Relaxed surfaces of Pd8Al4Zn3Ge (Pm-3m)

Miller indices refer to the conventional cell with roughly a = 6.1 Å. A slab's termination, or an adsorbate's site, needn't be the most stable one. Unless it was free, the lattice is the bulk crystal's, which may come from another functional.

A (110) slab (12 Al, 3 Ge, 24 Pd and 9 Zn atoms), relaxed in r2SCAN with the first 16 atoms held:
48
Lattice="6.0997 0 0 0 8.6263 0 0 0 25.0741" pbc="T T F"
Pd 1.533 0 11.476
Pd 4.567 0 11.476
Zn 0 2.157 11.464
Al 3.05 2.157 11.464
Pd 1.533 4.313 11.453
Pd 4.567 4.313 11.453
Zn 0 6.47 11.464
Al 3.05 6.47 11.464
Al 0 0 13.621
Ge 3.05 0 13.621
Pd 1.533 2.145 13.621
Pd 4.567 2.145 13.621
Al 0 4.313 13.621
Zn 3.05 4.313 13.621
Pd 1.533 6.481 13.621
Pd 4.567 6.481 13.621
Al 3.05 2.125 7.106
Zn 0 2.152 7.075
Zn 0 6.474 7.075
Al 3.05 6.501 7.106
Pd 1.544 0 7.268
Pd 4.556 0 7.268
Pd 1.557 4.313 7.259
Pd 4.543 4.313 7.259
Al 0 0 9.293
Zn 3.05 0 9.331
Pd 1.531 2.172 9.343
Pd 4.569 2.172 9.343
Al 0 4.313 9.278
Ge 3.05 4.313 9.291
Pd 1.531 6.455 9.343
Pd 4.569 6.455 9.343
Pd 1.563 0 15.742
Pd 4.537 0 15.742
Pd 1.537 4.313 15.728
Pd 4.563 4.313 15.728
Zn 0 2.152 15.778
Al 3.05 2.21 15.819
Al 3.05 6.417 15.819
Zn 0 6.475 15.778
Pd 1.527 2.176 17.85
Pd 4.572 2.176 17.85
Al 0 4.313 17.839
Pd 1.527 6.45 17.85
Pd 4.572 6.45 17.85
Al 0 0 17.875
Zn 3.05 0 17.994
Ge 3.05 4.313 18.196

A (211) slab (20 Al, 5 Ge, 40 Pd and 15 Zn atoms), relaxed in r2SCAN:
80
Lattice="8.6263 0 0 0 10.565 0 0 0 26.744" pbc="T T F"
Zn 2.139 1.774 7.306
Al 2.102 7.059 7.436
Pd 2.155 9.655 7.443
Pd 2.229 4.427 7.455
Ge 4.498 5.278 8.099
Zn 8.597 5.292 8.319
Al 4.307 10.545 8.437
Al 8.608 10.544 8.362
Pd 0.051 2.642 8.547
Pd 4.296 2.637 8.479
Pd 0.021 7.926 8.535
Pd 4.261 7.871 8.509
Pd 6.475 0.919 9.49
Al 6.455 3.556 9.506
Zn 6.444 8.844 9.479
Pd 6.444 6.174 9.553
Al 2.197 3.538 9.71
Pd 2.167 0.876 9.765
Pd 2.145 6.142 9.819
Zn 2.152 8.787 9.768
Zn 4.381 1.78 10.892
Ge 8.591 1.771 10.892
Pd 4.351 4.44 10.863
Pd 8.575 4.433 10.887
Al 4.324 7.023 10.879
Al 8.566 7.058 10.902
Pd 4.355 9.697 10.925
Pd 8.556 9.735 10.894
Al 6.465 0.055 12.091
Pd 2.171 2.644 12.095
Pd 6.511 2.681 12.128
Zn 6.459 5.33 12.096
Pd 6.43 7.968 12.129
Zn 2.159 5.252 12.202
Pd 2.127 7.922 12.171
Al 2.141 10.563 12.153
Pd 4.334 0.88 13.363
Pd 8.599 0.888 13.365
Al 0.042 3.522 13.372
Al 4.32 3.522 13.372
Pd 4.334 6.164 13.381
Pd 8.599 6.156 13.379
Ge 4.292 8.804 13.372
Zn 8.591 8.804 13.372
Zn 2.159 1.791 14.542
Zn 6.459 1.713 14.648
Pd 2.171 4.399 14.649
Pd 6.511 4.363 14.616
Al 2.141 7.045 14.591
Pd 6.43 9.64 14.615
Pd 2.127 9.686 14.573
Al 6.465 6.988 14.653
Pd 4.355 7.912 15.819
Pd 8.556 7.873 15.85
Al 8.566 10.55 15.842
Al 4.324 0.021 15.865
Pd 4.351 2.603 15.881
Pd 8.575 2.611 15.857
Zn 4.381 5.263 15.851
Ge 8.591 5.272 15.852
Pd 2.145 0.901 16.925
Al 2.197 3.505 17.034
Pd 2.167 6.167 16.979
Zn 2.152 8.821 16.976
Pd 6.444 0.869 17.191
Al 6.455 3.487 17.238
Pd 6.475 6.124 17.254
Zn 6.444 8.765 17.265
Pd 0.051 4.401 18.197
Pd 0.021 9.682 18.209
Pd 4.261 9.737 18.235
Pd 4.296 4.406 18.264
Al 4.307 7.063 18.307
Zn 8.597 1.752 18.425
Al 8.608 7.064 18.382
Ge 4.498 1.766 18.645
Pd 2.229 2.616 19.289
Pd 2.155 7.953 19.301
Al 2.102 10.549 19.308
Zn 2.139 5.27 19.438

A (321) slab (28 Al, 7 Ge, 56 Pd and 21 Zn atoms), relaxed in r2SCAN with the first 48 atoms held:
112
Lattice="10.565 0 0 3.5217 13.1768 0 0 0 26.5194" pbc="T T F"
Al 3.522 4.706 11.22
Pd 6.158 4.696 11.211
Zn 8.804 4.706 11.22
Pd 11.45 4.716 11.228
Ge 5.282 11.294 11.22
Pd 7.91 11.294 11.22
Al 10.565 11.294 11.22
Pd 13.22 11.294 11.22
Zn 1.761 2.353 12.035
Pd 4.407 2.355 12.022
Al 7.043 2.353 12.035
Pd 9.68 2.351 12.048
Al 3.522 8.941 12.035
Zn 8.804 8.941 12.035
Pd 11.45 8.929 12.039
Pd 6.158 8.954 12.031
Pd 6.158 13.167 12.841
Al 0 0 12.85
Zn 5.282 0 12.85
Pd 7.928 0.01 12.859
Ge 1.761 6.588 12.85
Pd 4.388 6.588 12.85
Al 7.043 6.588 12.85
Pd 9.698 6.588 12.85
Pd 2.637 4.248 13.661
Zn 5.282 4.235 13.665
Pd 7.928 4.223 13.669
Al 10.565 4.235 13.665
Pd 4.407 10.826 13.652
Al 7.043 10.824 13.665
Pd 9.68 10.821 13.678
Zn 12.326 10.824 13.665
Pd 0.867 1.882 14.48
Al 3.522 1.882 14.48
Pd 6.177 1.882 14.48
Ge 8.804 1.882 14.48
Pd 2.637 8.461 14.472
Zn 5.282 8.471 14.48
Pd 7.928 8.481 14.489
Al 10.565 8.471 14.48
Al 3.522 6.118 15.295
Pd 6.158 6.115 15.308
Zn 8.804 6.118 15.295
Pd 11.45 6.12 15.282
Zn 5.282 12.706 15.295
Pd 7.928 12.694 15.3
Al 10.565 12.706 15.295
Pd 13.202 12.719 15.291
Zn 5.318 9.82 7.29
Pd 7.952 9.694 7.428
Pd 2.631 9.784 7.415
Al 10.611 9.831 7.404
Ge 8.789 7.321 7.648
Al 3.505 7.46 8.009
Pd 6.157 7.463 8.074
Pd 11.404 7.476 8.077
Zn 1.763 5.118 8.692
Al 3.488 11.788 8.739
Zn 8.801 11.791 8.708
Al 7.052 5.188 8.827
Pd 9.678 5.202 8.841
Pd 4.407 5.174 8.86
Pd 6.146 11.685 8.902
Pd 11.442 11.697 8.885
Ge 5.285 2.758 9.351
Al 10.552 2.844 9.611
Al 7.038 9.352 9.644
Pd 2.665 2.883 9.668
Pd 7.901 2.904 9.654
Pd 4.388 9.381 9.683
Pd 9.66 9.38 9.701
Zn 12.293 9.365 9.675
Zn 8.833 0.534 10.244
Pd 0.918 0.497 10.296
Al 3.547 0.522 10.294
Pd 6.169 0.494 10.364
Zn 5.276 7.028 10.429
Al 10.516 7.046 10.389
Pd 7.935 7.072 10.442
Pd 2.615 7.02 10.455
Al 3.531 10.381 16.098
Pd 6.171 10.353 16.076
Ge 8.803 10.376 16.099
Pd 11.425 10.376 16.074
Pd 9.659 3.749 16.203
Pd 4.388 3.771 16.158
Al 7.02 3.768 16.234
Zn 1.742 3.721 16.298
Pd 2.64 1.334 16.84
Pd 7.925 1.392 16.789
Pd 4.426 8.02 16.807
Pd 9.689 8.042 16.839
Zn 12.354 8.036 16.838
Al 7.045 7.99 16.858
Zn 5.286 1.434 17.007
Al 10.592 1.409 16.982
Pd 4.396 12.231 17.643
Pd 9.656 12.199 17.641
Pd 2.711 5.738 17.662
Pd 7.947 5.701 17.67
Al 10.606 5.671 17.708
Al 6.999 12.281 17.796
Zn 12.306 12.348 17.841
Ge 5.312 5.434 17.948
Pd 7.925 9.934 18.397
Pd 13.18 9.968 18.403
Zn 5.262 9.957 18.631
Al 10.575 9.969 18.606
Pd 6.128 7.554 19.061
Pd 11.457 7.635 19.101
Al 3.47 7.714 19.137
Zn 8.764 7.63 19.244

A (221) slab (24 Al, 6 Ge, 48 Pd and 18 Zn atoms), relaxed in r2SCAN with the first 36 atoms held:
96
Lattice="8.6263 0 0 4.3131 12.9394 0 0 0 26.49" pbc="T T F"
Pd 2.168 4.321 11.217
Pd 6.458 4.321 11.217
Pd 4.313 10.787 11.228
Pd 8.626 10.794 11.206
Ge 4.313 5.751 11.723
Zn 8.626 5.751 11.723
Al 6.47 12.221 11.723
Al 10.783 12.221 11.723
Pd 4.313 0.715 12.218
Pd 8.626 0.708 12.239
Pd 6.458 7.181 12.228
Pd 10.794 7.181 12.228
Zn 2.157 2.157 12.739
Zn 6.47 2.157 12.739
Al 4.313 8.626 12.739
Al 8.626 8.626 12.739
Pd 4.313 3.606 13.24
Pd 8.626 3.598 13.261
Pd 6.458 10.072 13.25
Pd 10.794 10.072 13.25
Al 2.157 5.032 13.756
Al 6.47 5.032 13.756
Ge 4.313 11.502 13.756
Zn 8.626 11.502 13.756
Pd 4.313 6.466 14.251
Pd 8.626 6.458 14.272
Pd 6.458 12.932 14.262
Pd 10.794 12.932 14.262
Al 4.313 1.438 14.773
Al 8.626 1.438 14.773
Zn 6.47 7.907 14.773
Zn 10.783 7.907 14.773
Pd 2.145 2.883 15.284
Pd 6.481 2.883 15.284
Pd 8.626 9.349 15.294
Pd 4.313 9.356 15.273
Pd 4.312 12.361 7.392
Pd 8.625 12.36 7.429
Al 2.122 0.773 7.703
Al 6.503 0.772 7.702
Ge 8.628 7.192 7.679
Zn 4.315 7.205 7.829
Pd 4.312 2.156 8.318
Pd 8.626 2.171 8.325
Pd 6.463 8.613 8.303
Pd 10.792 8.614 8.302
Zn 2.168 3.634 8.552
Zn 6.456 3.634 8.553
Al 8.628 10.027 8.586
Al 4.313 10.105 8.619
Pd 6.481 11.454 9.145
Pd 10.771 11.456 9.148
Pd 8.626 5.003 9.203
Pd 4.313 5.03 9.257
Al 6.529 6.42 9.531
Al 10.724 6.42 9.532
Ge 4.312 0.002 9.754
Zn 8.625 0.005 9.77
Pd 8.627 7.903 10.25
Pd 2.175 1.429 10.251
Pd 6.449 1.43 10.25
Pd 4.314 7.889 10.276
Al 4.312 2.882 10.727
Al 8.626 2.882 10.734
Zn 6.479 9.353 10.733
Zn 10.774 9.353 10.732
Zn 4.314 4.288 15.743
Ge 8.627 4.303 15.744
Al 6.513 10.757 15.782
Al 10.739 10.759 15.779
Pd 2.156 5.741 16.222
Pd 6.469 5.744 16.222
Pd 4.312 12.155 16.235
Pd 8.626 12.203 16.227
Zn 2.154 0.699 16.725
Zn 6.47 0.7 16.724
Al 4.311 7.255 16.89
Al 8.626 7.258 16.879
Pd 8.625 2.216 17.338
Pd 6.498 8.656 17.306
Pd 10.753 8.661 17.308
Pd 4.311 2.201 17.35
Al 6.441 3.535 17.949
Zn 4.312 10.018 17.914
Al 2.184 3.535 17.951
Pd 8.625 5.024 18.12
Ge 8.622 9.982 18.129
Pd 4.312 5.039 18.156
Pd 6.487 11.456 18.198
Pd 10.76 11.459 18.196
Al 4.311 0.013 18.733
Zn 2.147 6.424 18.664
Zn 6.478 6.419 18.666
Al 4.312 12.896 18.722
Pd 2.138 1.269 19.103
Pd 6.485 1.268 19.104
